Relaxed point defects in LiNi5Co2 (P4/mmm)

Each is one defect in a periodic cell, named by the atoms that it adds and removes. Nearby atoms may have rearranged, and its site needn't be the most stable one. Unless it was free, the lattice is the bulk crystal's, which may come from another functional.

One Ni vacancy (Co16Li8Ni39, net moment 55.3 μB), relaxed in r2SCAN:
63
Lattice="0 6.9798 -6.9582 6.9798 0 -6.9582 0 -6.9798 -6.9582" pbc="T T T"
Ni 6.979 -1.735 -19.131
Ni 5.245 -0.001 -19.131
Ni 6.962 1.745 -19.058
Co 6.97 -0.01 -17.376
Ni 5.245 -3.489 -15.66
Ni 6.979 -1.755 -15.66
Ni 3.491 -1.735 -15.66
Ni 5.225 -0.001 -15.66
Ni 6.974 1.745 -15.667
Ni 5.253 -5.235 -13.916
Li 3.491 -3.489 -13.916
Ni 1.745 -1.727 -13.916
Ni 5.235 -1.745 -13.916
Li 6.979 -0.001 -13.916
Li 3.409 0.081 -13.916
Ni 5.217 1.745 -13.916
Li 6.979 3.491 -13.916
Ni 3.495 -5.235 -12.165
Ni 1.745 -3.485 -12.165
Ni 5.245 -3.489 -12.173
Ni 6.979 -1.755 -12.173
Ni 3.491 -1.735 -12.173
Ni 5.225 -0.001 -12.173
Ni 6.974 1.745 -12.165
Ni 5.225 3.491 -12.173
Ni 3.491 5.225 -12.173
Ni 1.745 -0.017 -12.1
Ni 3.507 1.745 -12.1
Ni 1.745 3.507 -12.1
Co 3.5 -3.48 -10.457
Co 6.97 -0.01 -10.457
Co 6.97 3.5 -10.457
Co 1.745 -5.235 -10.434
Co 5.235 -5.235 -10.437
Co 6.97 -3.48 -10.418
Co 1.745 -1.745 -10.437
Co 5.235 -1.745 -10.437
Co 3.5 -0.01 -10.418
Co 1.745 1.745 -10.441
Co 5.235 1.745 -10.437
Co 3.5 3.5 -10.418
Co 5.235 5.235 -10.437
Ni 3.507 -5.235 -8.775
Ni 1.745 -3.473 -8.775
Ni 6.962 1.745 -8.775
Ni 5.225 -3.489 -8.702
Ni 3.491 -1.755 -8.702
Ni 6.979 -1.735 -8.702
Ni 1.745 -0.005 -8.709
Ni 5.245 -0.001 -8.702
Ni 3.495 1.745 -8.709
Ni 1.745 3.495 -8.709
Li 0.081 -6.899 -6.958
Li 0.081 -3.571 -6.958
Li 3.409 -3.571 -6.958
Ni 1.745 -1.763 -6.958
Ni 5.235 -1.745 -6.958
Li 3.491 -0.001 -6.958
Ni 1.745 1.745 -6.958
Ni 1.745 -0.005 -5.207
Co 1.745 -1.745 -3.479
Co 3.5 -0.01 -3.499
Ni 1.745 -0.017 -1.817
